Relaxed surfaces of Zr7Pt10 (Cmce)

Miller indices refer to the conventional cell with roughly a = 13.2 Å, b = 9.7 Å, c = 9.6 Å. A slab's termination, or an adsorbate's site, needn't be the most stable one. Unless it was free, the lattice is the bulk crystal's, which may come from another functional.

A (001) slab (40 Pt and 28 Zr atoms), relaxed in r2SCAN with the first 34 atoms held:
68
Lattice="8.184 0 0 -2.4736 7.8012 0 0 0 33.5753" pbc="T T F"
Zr 4.673 6.384 12.322
Pt 4.398 2.741 12.574
Pt 1.283 5.021 12.574
Zr 4.093 0.001 12.977
Zr -1.236 3.901 12.977
Pt 6.612 1.12 13.381
Pt -0.93 6.641 13.381
Zr 1.818 2.483 13.633
Pt 3.47 4.74 14.344
Zr 0 0 15.388
Pt 2.752 0.496 15.375
Zr 4.875 2.422 15.388
Pt -0.359 2.773 15.375
Pt 6.069 5.028 15.401
Zr 0.835 5.379 15.388
Pt 2.959 7.305 15.401
Pt 2.24 3.061 16.432
Zr 3.893 5.318 17.143
Pt 6.641 1.16 17.395
Pt -0.901 6.681 17.395
Zr 4.091 -0.001 17.799
Zr -1.237 3.9 17.799
Pt 4.427 2.78 18.202
Pt 1.312 5.061 18.202
Zr 1.037 1.417 18.454
Pt 5.096 6.961 19.165
Pt 3.214 1.128 20.196
Zr 6.164 1.479 20.21
Pt 0.103 3.405 20.196
Zr 2.855 3.901 20.21
Pt 5.607 4.396 20.223
Zr -0.454 6.323 20.21
Pt 2.496 6.673 20.223
Pt 0.615 0.84 21.254
Pt 6.558 1.036 7.91
Zr 3.998 5.462 7.931
Pt -0.995 6.564 7.91
Zr 6.953 3.829 8.118
Zr 1.549 7.785 8.118
Pt 4.419 2.865 8.454
Pt 1.396 5.078 8.454
Zr 0.99 1.352 8.978
Pt 5.144 7.027 9.697
Pt 3.268 1.107 10.455
Pt 0.068 3.45 10.455
Pt 5.598 4.387 10.531
Pt 2.49 6.662 10.531
Zr 6.114 1.523 10.573
Zr 2.819 3.852 10.573
Zr -0.396 6.289 10.573
Pt 0.658 0.899 11.656
Zr 4.675 6.387 21.911
Pt 4.404 2.748 22.25
Pt 1.288 5.029 22.25
Zr 4.124 0.025 22.637
Zr -1.222 3.938 22.637
Pt 6.641 1.156 23.038
Pt -0.905 6.68 23.038
Zr 1.815 2.479 23.196
Pt 3.602 4.92 23.982
Zr 4.882 2.537 24.914
Zr 0.942 5.421 24.914
Zr 5.686 7.767 24.931
Pt 2.74 0.462 25.027
Pt -0.388 2.752 25.027
Pt 6.199 4.996 24.996
Pt 2.889 7.419 24.996
Pt 2.248 3.072 25.719

A (001) slab (40 Pt and 28 Zr atoms), relaxed in r2SCAN with the first 34 atoms held:
68
Lattice="8.184 0 0 -2.4736 7.8012 0 0 0 33.2554" pbc="T T F"
Pt 3.214 1.128 12.322
Zr 6.164 1.479 12.335
Pt 0.103 3.405 12.322
Zr 2.855 3.901 12.335
Pt 5.607 4.396 12.348
Zr -0.454 6.323 12.335
Pt 2.496 6.673 12.348
Pt 0.615 0.84 13.379
Zr 4.673 6.384 14.09
Pt 4.398 2.741 14.342
Pt 1.283 5.021 14.342
Zr 4.093 0.001 14.746
Zr -1.236 3.901 14.746
Pt 6.612 1.12 15.149
Pt -0.93 6.641 15.149
Zr 1.818 2.483 15.401
Pt 3.47 4.74 16.112
Pt 2.752 0.496 17.143
Pt -0.359 2.773 17.143
Zr 0 0 17.157
Zr 4.875 2.422 17.157
Pt 6.069 5.028 17.17
Zr 0.835 5.379 17.157
Pt 2.959 7.305 17.17
Pt 2.24 3.061 18.201
Zr 3.893 5.318 18.912
Pt 6.641 1.16 19.164
Pt -0.901 6.681 19.164
Zr 4.091 -0.001 19.567
Zr -1.237 3.9 19.567
Pt 4.427 2.78 19.971
Pt 1.312 5.061 19.971
Zr 1.037 1.417 20.223
Pt 5.096 6.961 20.934
Pt 6.046 4.906 7.569
Pt 2.85 7.246 7.569
Zr 5.655 7.725 7.604
Pt 2.689 0.598 7.697
Zr 4.882 2.364 7.678
Pt -0.243 2.744 7.697
Zr 0.777 5.368 7.678
Pt 2.337 3.192 8.496
Zr 3.944 5.388 9.357
Pt 6.601 1.096 9.488
Pt -0.95 6.623 9.488
Zr 6.946 3.859 9.934
Zr 1.579 7.787 9.934
Pt 4.451 2.775 10.312
Pt 1.3 5.081 10.312
Zr 1.042 1.423 10.559
Pt 5.122 6.997 11.32
Pt 3.249 1.097 21.956
Zr 6.096 1.506 21.985
Pt 0.064 3.428 21.956
Pt 5.602 4.352 22.027
Zr -0.407 6.266 21.985
Pt 2.456 6.655 22.027
Zr 2.856 3.902 22.207
Pt 0.646 0.882 22.854
Zr 4.8 6.558 23.591
Pt 4.224 2.353 24.225
Pt 0.966 4.737 24.225
Zr 6.592 3.991 24.493
Zr 1.812 7.49 24.493
Pt 6.77 1.302 24.651
Pt -0.805 6.847 24.651
Zr 1.6 2.186 24.851
Pt 3.556 4.858 24.943

A (110) slab (40 Pt and 28 Zr atoms), relaxed in r2SCAN:
68
Lattice="8.184 0 0 0 9.6431 0 0 0 29.6588" pbc="T T F"
Zr 1.901 7.964 7.764
Zr 4.847 9.563 7.78
Pt 7.789 9.528 7.896
Pt 4.343 6.931 8.037
Pt 4.452 2.624 8.072
Pt 2.255 0.887 8.197
Pt 0.158 4.87 8.56
Zr 7.043 2.413 8.868
Zr 2.862 4.763 8.982
Zr 6.966 7.189 8.962
Pt 5.62 4.816 9.338
Pt 3.47 8.655 10.018
Pt 6.08 0.034 10.129
Pt 1.335 2.773 10.115
Pt 1.336 6.858 10.107
Zr 0.789 0.015 10.529
Zr 3.967 1.821 10.54
Zr 7.755 4.816 11.345
Zr 4.699 6.536 11.419
Pt 7.27 2.036 11.682
Pt 2.494 4.821 11.698
Pt 7.259 7.636 11.674
Pt 5.127 3.833 12.038
Pt 2.908 0.076 12.474
Zr 1.581 2.434 12.907
Zr 1.618 7.243 12.878
Zr 5.7 9.631 12.891
Pt 0.22 0.005 13.386
Pt 6.35 5.89 13.695
Pt 4.176 2.043 14.039
Pt 0.763 4.83 13.992
Pt 4.137 7.641 13.984
Zr 6.751 3.086 14.272
Zr 3.706 4.848 14.336
Zr 2.386 0.026 15.323
Zr 7.525 7.908 15.387
Pt 1.916 6.865 15.62
Pt 5.329 0.008 15.667
Pt 1.955 2.819 15.675
Pt 7.926 1.068 15.963
Pt 5.872 4.826 16.273
Zr 4.474 2.422 16.781
Zr 0.392 4.809 16.768
Zr 4.51 7.256 16.752
Pt 3.184 4.898 17.185
Pt 0.965 8.655 17.621
Pt 3.598 0 17.961
Pt 7.017 2.814 17.985
Pt 7.006 6.857 17.977
Zr 1.393 1.714 18.24
Zr 6.521 9.637 18.314
Zr 5.303 4.837 19.13
Zr 2.125 6.643 19.119
Pt 0.012 4.855 19.529
Pt 4.757 7.595 19.544
Pt 4.756 2.037 19.552
Pt 2.622 3.834 19.641
Pt 0.472 9.637 20.321
Zr 7.31 2.368 20.697
Zr 3.23 9.585 20.677
Zr 7.233 7.235 20.791
Pt 5.934 0.049 21.099
Pt 3.837 5.708 21.461
Pt 1.749 2.109 21.622
Pt 1.64 7.445 21.587
Pt 6.487 4.706 21.763
Zr 4.191 3.142 21.895
Zr 1.245 4.741 21.879

A (100) slab (40 Pt and 28 Zr atoms), relaxed in r2SCAN with the first 24 atoms held:
68
Lattice="9.6678 0 0 0 9.6431 0 0 0 26.2802" pbc="T T F"
Zr 4.834 0 12.176
Pt 8.627 1.044 12.176
Zr 1.756 1.755 12.176
Zr 6.59 3.066 12.176
Pt 3.793 3.777 12.176
Zr 0 4.822 12.176
Pt 5.875 5.866 12.176
Zr 3.078 6.577 12.176
Zr 7.912 7.888 12.176
Pt 1.041 8.599 12.176
Pt 2.808 0.013 14.104
Pt 4.858 2.007 14.107
Pt 0.025 2.814 14.107
Pt 2.025 4.835 14.104
Pt 7.642 4.808 14.104
Pt 9.643 6.829 14.107
Pt 4.809 7.636 14.107
Pt 6.859 9.63 14.104
Zr 0 0 14.68
Zr 4.834 4.822 14.68
Zr 2.416 2.411 15.478
Zr 7.25 2.411 15.478
Zr 2.418 7.232 15.478
Zr 7.252 7.232 15.478
Pt 7.651 0.02 7.56
Pt 9.645 2.001 7.561
Pt 4.811 2.821 7.561
Pt 2.817 4.802 7.56
Pt 6.851 4.842 7.56
Pt 4.857 6.823 7.561
Pt 0.023 7.642 7.561
Pt 2.017 9.623 7.56
Zr 4.834 0 8.251
Zr 0 4.822 8.251
Zr 2.397 2.391 8.816
Zr 7.231 2.431 8.816
Zr 2.437 7.212 8.816
Zr 7.271 7.252 8.816
Zr 0 0 9.702
Zr 4.834 4.822 9.702
Pt 2.824 0.027 10.274
Pt 4.86 2.003 10.267
Pt 0.026 2.818 10.267
Pt 2.01 4.848 10.274
Pt 7.658 4.795 10.274
Pt 9.642 6.825 10.267
Pt 4.808 7.64 10.267
Pt 6.844 9.616 10.274
Zr 4.834 0 16.239
Zr 0 4.822 16.239
Pt 7.667 0.039 16.882
Pt 0.048 1.983 16.88
Pt 4.882 2.838 16.88
Pt 2.833 4.782 16.882
Pt 6.835 4.861 16.882
Pt 4.786 6.805 16.88
Pt 9.62 7.66 16.88
Pt 2.001 9.604 16.882
Zr 6.545 1.708 18.647
Zr 1.711 3.114 18.647
Zr 7.957 6.53 18.647
Zr 3.123 7.935 18.647
Zr 0 0 18.679
Pt 3.791 1.051 18.745
Pt 8.625 3.771 18.745
Zr 4.834 4.822 18.679
Pt 1.043 5.872 18.745
Pt 5.877 8.592 18.745

A (111) slab (40 Pt and 28 Zr atoms), relaxed in r2SCAN with the first 26 atoms held:
68
Lattice="8.184 0 0 2.4736 12.4036 0 0 0 26.7695" pbc="T T F"
Pt 7.254 1.76 11.401
Pt 6.069 4.345 11.418
Pt 4.427 7.936 11.431
Pt 3.214 10.526 11.401
Zr 0.835 4.114 11.682
Zr 6.164 10.316 11.682
Pt 8.799 11.529 11.842
Zr 1.619 0.716 12.049
Zr 6.947 6.918 12.048
Zr 3.893 5.517 12.738
Pt 4.138 0.325 13.174
Pt 2.959 2.913 13.188
Pt 1.312 6.502 13.204
Pt 8.287 9.094 13.171
Zr 5.71 2.59 13.565
Zr 2.855 8.792 13.565
Pt 8.462 2.268 13.942
Pt 4.398 11.082 13.926
Pt 7.283 4.856 13.956
Pt 5.607 8.491 13.959
Zr 10.002 12.068 14.392
Zr 1.618 4.465 15.081
Zr 6.948 10.666 15.082
Pt 5.096 6.055 15.288
Zr 2.401 1.067 15.448
Zr 7.73 7.269 15.448
Pt 3.893 4.84 7.116
Zr 8.272 7.707 7.74
Zr 3.552 2.378 8.037
Pt 2.734 7.316 7.961
Pt 5.616 0.851 8.076
Pt 9.85 9.885 8.13
Zr 1.685 4.794 8.52
Zr 6.862 3.12 9.013
Zr 4.242 9.507 9.036
Pt 7.508 10.902 9.29
Pt 1.174 2.208 9.399
Pt 7.593 5.742 9.424
Zr 4.792 5.954 9.443
Zr 10.253 12.234 9.518
Pt 6.594 8.319 9.64
Pt 4.953 12.117 9.614
Pt 3.497 3.598 10.423
Pt 2.222 6.306 10.6
Zr 9.315 8.963 10.591
Zr 4.721 1.06 10.654
Pt 5.313 0.836 15.717
Pt 4.179 3.397 15.741
Pt 9.454 9.617 15.732
Pt 2.473 7.087 15.765
Pt 7.979 1.453 16.503
Pt 3.479 11.247 16.489
Zr 6.753 3.982 16.617
Zr 4.557 8.643 16.663
Pt 8.941 5.533 17.479
Pt 7.213 9.301 17.474
Pt 1.933 3.036 17.591
Pt 6.074 11.842 17.575
Zr 3.726 5.389 17.667
Zr 9.03 11.641 17.719
Pt 6.395 6.665 17.837
Zr 4.401 2.011 18.081
Zr 9.64 8.098 18.104
Zr 1.286 0.532 18.559
Pt 2.911 10.181 18.887
Pt 6.925 1.711 18.962
Pt 5.761 4.215 19.03
Pt 4.022 7.664 19.049

A (021) slab (60 Pt and 42 Zr atoms), relaxed in r2SCAN with the first 42 atoms held:
102
Lattice="12.6478 0 0 5.7517 11.2644 0 0 0 28.7705" pbc="T T F"
Pt 14.051 8.602 11.821
Pt 9.423 3.509 11.94
Pt 7.411 6.797 11.94
Zr 3.657 2.239 12.284
Zr 14.164 5.736 12.284
Zr 11.55 10.006 12.284
Pt 10.539 0.969 12.628
Pt 5.656 8.946 12.628
Pt 11.663 7.14 12.746
Pt 6.935 4.246 13.046
Pt 6.186 1.524 13.205
Pt 4.17 4.817 13.205
Zr 11.819 3.364 13.365
Zr 8.371 8.996 13.365
Pt 16.001 7.533 13.567
Pt 13.985 10.826 13.567
Zr 9.343 5.72 13.661
Pt 3.879 0.115 14.088
Pt 1.866 3.403 14.088
Zr 1.143 0.7 14.249
Zr 8.64 2.355 14.444
Zr 6.026 6.624 14.444
Zr 16.533 10.122 14.444
Zr 13.524 8.28 14.64
Pt 12.8 5.576 14.8
Pt 10.787 8.864 14.8
Zr 5.324 3.259 15.228
Pt 11.313 1.447 15.322
Pt 6.433 9.418 15.322
Zr 15.496 5.615 15.524
Zr 12.048 11.247 15.524
Pt 10.496 4.162 15.684
Pt 8.48 7.455 15.684
Pt 7.732 4.733 15.843
Pt 3.004 1.839 16.143
Pt 9.011 0.034 16.261
Pt 4.128 8.01 16.261
Zr 13.151 3.243 16.605
Zr 11.01 6.74 16.605
Zr 8.868 10.237 16.605
Pt 7.256 2.182 16.949
Pt 5.243 5.47 16.949
Pt 12.773 2.242 7.87
Pt 6.6 4.041 7.895
Pt 7.806 10.357 7.87
Zr 14.788 9.053 8.117
Zr 6.803 1.332 8.218
Zr 4.28 5.453 8.218
Pt 4.291 2.627 8.529
Pt 9.473 0.308 8.92
Pt 4.582 8.297 8.92
Pt 17.911 10.965 8.872
Zr 13.572 4.447 9.075
Zr 10.133 10.065 9.075
Pt 8.712 2.951 9.286
Pt 6.59 6.417 9.286
Zr 2.062 1.262 9.385
Pt 14.871 6.816 9.469
Pt 12.833 10.144 9.469
Zr 9.138 5.595 10.115
Zr 12.258 7.504 10.103
Zr 11.345 2.136 10.17
Zr 7.062 9.133 10.17
Pt 5.465 0.992 10.486
Zr 6.127 3.751 10.488
Pt 3.368 4.416 10.486
Pt 11.662 4.893 10.84
Pt 9.661 8.161 10.84
Zr 16.358 10.014 10.996
Zr 8.148 1.074 11.237
Zr 4.662 6.769 11.237
Pt 13.783 3.002 11.372
Pt 8.941 10.911 11.372
Pt 0.442 0.271 11.602
Pt 0.614 0.376 17.04
Pt 14.252 8.725 17.284
Pt 13.565 5.968 17.511
Pt 11.484 9.367 17.511
Zr 9.988 2.251 17.705
Zr 6.547 7.872 17.705
Zr 16.723 10.238 17.934
Pt 5.008 0.833 18.054
Pt 3.019 4.081 18.054
Pt 11.192 4.709 18.418
Zr 8.467 5.184 18.365
Pt 9.284 7.826 18.418
Zr 2.423 1.483 18.735
Zr 5.584 3.419 18.751
Zr 16.02 6.831 18.756
Zr 13.369 11.161 18.756
Pt 12.438 2.153 19.138
Pt 7.574 10.099 19.138
Zr 12.734 7.796 19.405
Pt 8.159 2.751 19.588
Pt 6.16 6.015 19.588
Zr 13.665 4.505 19.746
Zr 10.227 10.121 19.746
Pt 10.135 0.669 19.824
Pt 5.205 8.722 19.824
Pt 15.094 9.241 19.995
Pt 14.496 6.648 21.004
Pt 12.513 9.887 21.004

A (201) slab (40 Pt and 28 Zr atoms), relaxed in r2SCAN with the first 27 atoms held:
68
Lattice="9.6678 0 0 -4.8339 11.6876 0 0 0 25.9026" pbc="T T F"
Zr 0 5.639 10.886
Zr 3.078 1.695 11.219
Pt 2.808 5.325 11.369
Pt 6.859 5.303 11.353
Zr -2.418 8.08 11.589
Zr 2.416 8.08 11.589
Pt 2.808 10.834 11.81
Pt -2.808 10.856 11.825
Zr 7.912 2.777 11.96
Zr 0 10.52 12.292
Pt 1.041 3.363 12.361
Pt 4.858 6.972 12.493
Pt 0.025 7.638 12.949
Pt -0.025 0.812 12.954
Zr 4.834 4.225 12.951
Pt 4.809 1.478 13.41
Pt -1.041 5.086 13.541
Zr 4.834 9.617 13.61
Zr 1.756 5.673 13.943
Pt -2.025 9.281 14.078
Pt 2.025 9.303 14.093
Zr 2.418 0.37 14.313
Zr 7.252 0.37 14.313
Pt 2.808 3.147 14.549
Pt 6.859 3.125 14.534
Zr 6.59 6.755 14.684
Zr 0 2.811 15.017
Zr 0.1 7.98 7.752
Pt 4.55 11.235 7.845
Pt -0.119 5.338 8.125
Pt 3.574 8.807 8.34
Zr 4.841 1.579 8.409
Pt 7.509 1.426 8.491
Pt 2.08 1.321 8.712
Zr -3.117 9.614 8.716
Zr 2.319 4.06 8.93
Zr 7.243 4.151 8.886
Pt -2.178 7.053 8.985
Pt 2.079 6.751 9.056
Zr 1.873 10.608 9.324
Pt -0.905 11.006 9.536
Pt -0.107 2.981 9.665
Zr 4.809 6.545 9.689
Pt 4.806 3.758 10.003
Pt 0.054 8.499 10.236
Zr -0.008 0.33 10.279
Pt 5.827 1.155 10.844
Pt 4.887 9.224 10.778
Pt 3.818 7.282 15.05
Pt -0.071 10.906 15.096
Zr 0.029 8.124 15.622
Pt 4.84 11.631 15.78
Pt 4.844 4.65 15.925
Zr 4.849 1.861 16.204
Pt 0.096 5.463 16.248
Pt 5.745 9.045 16.281
Zr 3.031 9.552 16.576
Pt 2.256 1.355 16.884
Pt 7.49 1.513 16.855
Zr 2.361 4.301 17.014
Zr 7.373 4.298 16.965
Pt -2.092 7.037 17.213
Zr -1.772 10.463 17.169
Pt 2.151 7.076 17.385
Zr 4.825 6.821 17.486
Pt 1.099 11.177 17.535
Pt 0.098 2.873 17.607
Pt 0.065 8.762 18.116

A (221) slab (60 Pt and 42 Zr atoms), relaxed in r2SCAN with the first 41 atoms held:
102
Lattice="8.184 0 0 2.4736 20.8043 0 0 0 26.3192" pbc="T T F"
Zr 3.69 0.99 11.133
Pt 2.959 6.213 11.116
Pt 2.24 17.699 11.184
Pt 7.283 8.295 11.285
Zr 5.71 6.014 11.571
Pt 9.467 13.387 11.554
Pt 4.427 19.445 11.587
Pt 4.138 3.733 11.857
Pt 8.462 5.816 12.025
Zr 7.73 11.038 12.008
Pt 3.47 15.133 11.958
Pt 5.096 9.831 12.209
Pt 2.496 10.919 12.338
Zr 1.618 8.249 12.474
Zr 6.947 18.651 12.474
Pt 6.069 16.006 12.621
Zr 4.673 12.642 12.723
Pt 5.814 0.255 12.914
Zr 9.019 15.862 12.941
Pt 1.925 2.378 13.056
Zr 7.528 3.456 13.215
Zr 0.382 0.082 13.379
Pt 4.167 7.44 13.399
Pt 7.254 13.528 13.358
Zr 3.893 17.512 13.543
Pt 9.496 18.59 13.701
Zr 2.401 5.106 13.816
Pt 5.607 20.713 13.843
Zr 6.748 8.325 14.034
Pt 5.351 4.962 14.136
Zr 4.474 2.316 14.283
Zr 1.619 12.719 14.283
Pt 8.925 10.049 14.419
Pt 6.325 11.137 14.549
Zr 3.69 9.93 14.749
Pt 2.959 15.152 14.732
Pt 7.951 5.835 14.8
Pt 7.283 17.235 14.901
Pt 6.993 1.522 15.17
Pt 1.954 7.581 15.203
Zr 5.71 14.954 15.187
Pt 5.208 17.952 7.722
Pt 9.719 20.25 7.947
Zr 8.086 17.827 8.095
Pt 1.54 4.431 8.251
Pt 3.51 6.31 8.434
Pt 6.551 15.561 8.416
Pt 2.59 17.645 8.376
Zr 7.702 2.161 8.599
Pt 5.109 1.137 8.687
Pt 2.471 1.892 8.737
Zr 4.142 20.135 8.806
Pt 6.005 7.169 8.998
Zr 6.921 9.677 8.962
Zr 4.618 3.828 9.203
Zr 8.961 6.854 9.436
Pt 8.199 12.052 9.442
Pt 4.366 14.164 9.491
Pt 7.165 4.643 9.56
Zr 1.884 15.369 9.713
Zr 2.794 11.899 9.809
Pt 6.663 19.322 9.777
Pt 1.337 9.552 9.977
Zr 3.929 8.603 10.109
Pt 5.473 11.615 10.102
Zr 4.884 16.974 10.2
Pt 7.817 16.818 10.545
Zr 9.243 20.152 10.499
Zr 6.917 14.134 10.647
Zr 1.555 3.772 10.728
Pt 0.735 1.078 10.798
Pt 6.383 2.293 11.012
Pt 4.099 12.646 15.485
Pt 8.464 14.737 15.575
Zr 7.692 19.952 15.558
Pt 0.956 3.272 15.725
Pt 5.025 18.658 15.716
Zr 9.861 17.189 16.025
Pt 2.51 19.941 16.021
Zr 4.483 6.807 16.112
Zr 2.174 0.769 16.271
Pt 3.612 4.186 16.305
Zr 6.528 4.07 16.401
Pt 5.934 9.318 16.654
Zr 7.481 12.366 16.653
Pt 1.881 11.402 16.79
Zr 8.604 9.075 16.935
Pt 4.756 1.751 16.96
Zr 1.342 5.596 16.961
Pt 7.037 6.761 17.191
Pt 4.247 16.317 17.191
Pt 3.212 8.906 17.306
Zr 2.435 14.112 17.315
Zr 6.804 17.173 17.55
Zr 7.022 0.776 17.802
Zr 4.484 11.283 17.798
Pt 5.392 13.792 17.752
Pt 8.924 19.064 18.01
Pt 6.237 19.951 17.967
Zr 3.721 18.742 18.106
Pt 7.896 14.658 18.269
Pt 9.839 16.548 18.503

A (112) slab (60 Pt and 42 Zr atoms), relaxed in r2SCAN with the first 37 atoms held:
102
Lattice="8.184 0 0 -3.2367 18.3419 0 0 0 27.3039" pbc="T T F"
Zr 4.091 6.338 11.601
Zr 5.329 10.923 11.601
Zr -1.618 15.508 11.602
Pt 6.641 5.138 11.868
Pt -0.103 10.508 11.874
Pt 2.24 3.015 12.048
Pt 6.069 0.8 12.206
Pt -0.615 7.77 12.322
Zr 0.835 0.494 12.379
Pt 0.901 14.767 12.534
Pt -1.312 12.965 12.699
Zr 1.037 5.476 12.904
Zr 2.02 8.862 12.875
Pt 4.97 8.571 13.071
Pt 4.427 4.184 13.406
Pt -0.278 17.205 13.403
Zr 4.291 13.74 13.465
Zr 6.947 3.02 13.652
Zr 1.237 12.19 13.653
Zr 2.474 16.776 13.652
Zr 3.893 1.469 13.839
Pt 3.757 11.025 13.898
Pt 5.225 16.347 13.901
Pt 3.214 6.638 14.234
Zr 6.164 6.347 14.429
Zr -1.037 9.733 14.4
Pt 1.312 2.245 14.605
Pt 7.283 0.442 14.771
Zr -0.835 14.715 14.926
Pt 0.615 7.439 14.982
Pt 2.115 14.41 15.099
Pt 5.944 12.194 15.256
Pt 0.103 4.701 15.431
Pt 1.543 10.071 15.436
Zr 2.855 4.287 15.703
Zr 4.093 8.872 15.703
Zr -1.619 18.044 15.702
Zr 4.181 3.776 7.613
Zr -0.332 17.549 7.717
Pt 1.027 11.854 7.986
Pt 2.273 17.084 8
Pt 4.586 9.587 8.122
Pt 0.28 7.558 8.204
Pt 4.318 1.302 8.401
Pt 2.037 14.385 8.375
Zr 3.233 7.2 8.529
Pt 6.523 3.098 8.613
Zr 3.53 12.063 8.948
Pt -0.689 15.212 8.994
Zr 4.49 15.443 8.992
Pt 5.412 5.659 9.197
Pt -1.378 10.792 9.248
Zr 6.914 0.511 9.51
Zr 1.88 2.039 9.508
Zr -0.007 5.122 9.516
Zr 1.151 9.713 9.509
Pt 2.73 4.677 9.587
Pt -2.097 17.686 9.587
Zr 6.369 8.172 9.894
Pt 5.731 13.291 10.012
Zr 0.416 12.935 10.356
Zr 1.437 16.408 10.416
Pt 3.679 8.87 10.582
Pt 1.554 7.02 10.698
Zr 4.884 2.991 10.841
Pt -0.359 2.712 11.028
Pt 3.15 14.034 11.016
Pt 3.427 0.487 11.118
Pt 2.584 11.315 11.329
Pt 4.05 16.728 11.325
Pt 5.606 3.887 15.973
Pt 0.92 16.823 15.952
Pt 4.759 14.703 16.129
Pt 5.054 1.155 16.295
Pt 0.361 12.505 16.252
Zr 3.29 12.221 16.477
Pt 6.622 8.2 16.61
Pt 4.508 6.338 16.722
Zr 3.562 17.083 16.901
Zr -0.388 2.262 16.961
Pt 2.493 1.921 17.31
Zr 1.821 7.061 17.407
Pt -1.256 15.896 17.634
Pt 5.457 10.556 17.738
Zr 7.045 5.505 17.785
Zr 0.009 10.098 17.789
Zr -1.856 13.176 17.762
Zr 1.202 14.766 17.788
Pt 1.392 4.418 18.039
Pt 2.775 9.608 18.113
Pt -2.545 18.328 18.226
Zr 4.673 3.136 18.345
Zr 0.532 18.058 18.308
Pt 1.563 12.152 18.701
Pt 3.854 13.97 18.731
Zr 4.926 8.019 18.769
Pt 6.192 0.824 18.929
Pt -0.265 7.664 19.091
Pt 3.593 5.635 19.179
Pt 2.708 16.429 19.247
Pt 7.171 3.375 19.317
Zr 3.949 11.545 19.637

A (311) slab (60 Pt and 42 Zr atoms), relaxed in r2SCAN with the first 45 atoms held:
102
Lattice="12.6478 0 0 3.6573 13.156 0 0 0 26.3658" pbc="T T F"
Pt 11.788 1.71 11.2
Pt 12.861 5.511 11.207
Pt 13.636 8.247 11.219
Pt 14.71 12.103 11.217
Pt 5.326 9.122 11.466
Zr 10.466 4.131 11.592
Zr 12.294 10.711 11.591
Pt 7.77 3.411 11.677
Pt 8.509 6.174 11.655
Pt 9.579 9.975 11.667
Pt 10.356 12.711 11.674
Zr 4.313 2.313 12.012
Zr 9.134 0.959 12.263
Zr 10.963 7.537 12.263
Zr 5.98 5.388 12.517
Zr 7.808 11.966 12.517
Zr 0.997 3.239 12.771
Zr 2.825 9.817 12.771
Zr 7.646 8.463 13.021
Zr 12.313 0.065 13.442
Pt 2.381 0.8 13.367
Pt 3.451 4.601 13.378
Zr 14.141 6.645 13.441
Pt 4.189 7.364 13.356
Pt 5.261 11.221 13.36
Pt 6.633 1.653 13.568
Pt 10.971 2.529 13.815
Pt 11.746 5.265 13.827
Pt 12.819 9.065 13.834
Pt 13.554 11.829 13.817
Zr 8.494 3.714 14.368
Pt 9.257 6.481 14.364
Pt 10.054 9.319 14.369
Zr 10.817 12.086 14.366
Pt 4.683 0.115 14.919
Pt 5.758 3.971 14.917
Pt 6.493 6.735 14.9
Pt 7.566 10.535 14.907
Pt 9.021 0.991 15.166
Zr 3.341 2.579 15.291
Zr 5.17 9.155 15.292
Pt 0.626 1.844 15.367
Pt 1.403 4.579 15.374
Pt 2.475 8.436 15.377
Pt 3.213 11.198 15.355
Pt 5.313 0.591 7.529
Pt 6.054 3.262 7.519
Pt 7.242 7.165 7.55
Pt 7.97 9.806 7.554
Zr 5.004 5.734 7.889
Zr 6.777 12.193 7.892
Pt 3.011 7.793 8.089
Pt 3.988 11.472 8.116
Pt 1.202 0.928 8.258
Pt 2.376 5.132 8.289
Zr 13.572 10.399 8.581
Zr 3.59 2.513 8.695
Zr 5.448 9.087 8.699
Zr 11.195 0.378 8.856
Zr 13.05 6.997 8.857
Zr 8.055 4.808 9.201
Zr 9.861 11.412 9.173
Zr 13.048 3.411 9.45
Pt 11.392 9.041 9.536
Zr 6.798 1.615 9.642
Pt 12.386 12.65 9.561
Pt 9.487 2.389 9.676
Pt 10.546 6.161 9.668
Zr 8.679 8.187 9.702
Pt 2.994 9.755 9.996
Pt 4.365 0.224 10.145
Pt 5.447 4.073 10.135
Pt 6.168 6.781 10.135
Pt 7.256 10.685 10.135
Zr 3.432 6.959 10.636
Zr 4.815 11.928 10.642
Pt 1.929 1.49 10.776
Pt 2.702 4.229 10.781
Zr 11.639 7.339 15.73
Zr 3.864 5.979 15.873
Zr 5.698 12.546 15.962
Zr 13.301 10.408 16.147
Zr 11.467 3.852 16.15
Zr 6.496 1.67 16.361
Zr 8.358 8.281 16.376
Zr 11.408 0.303 16.664
Pt 8.846 3.129 16.943
Pt 11.473 12.383 16.931
Pt 9.589 5.801 16.975
Pt 10.718 9.696 16.995
Zr 6.908 5.115 17.188
Pt 13.918 6.689 17.173
Zr 8.764 11.697 17.151
Pt 3.838 0.931 17.481
Pt 4.604 3.599 17.483
Pt 5.721 7.634 17.49
Pt 6.444 10.3 17.486
Pt 1.087 1.15 17.937
Zr 1.914 4.02 17.904
Zr 3.194 8.641 17.913
Pt 3.957 11.483 17.937
Pt 3.673 6.024 18.512
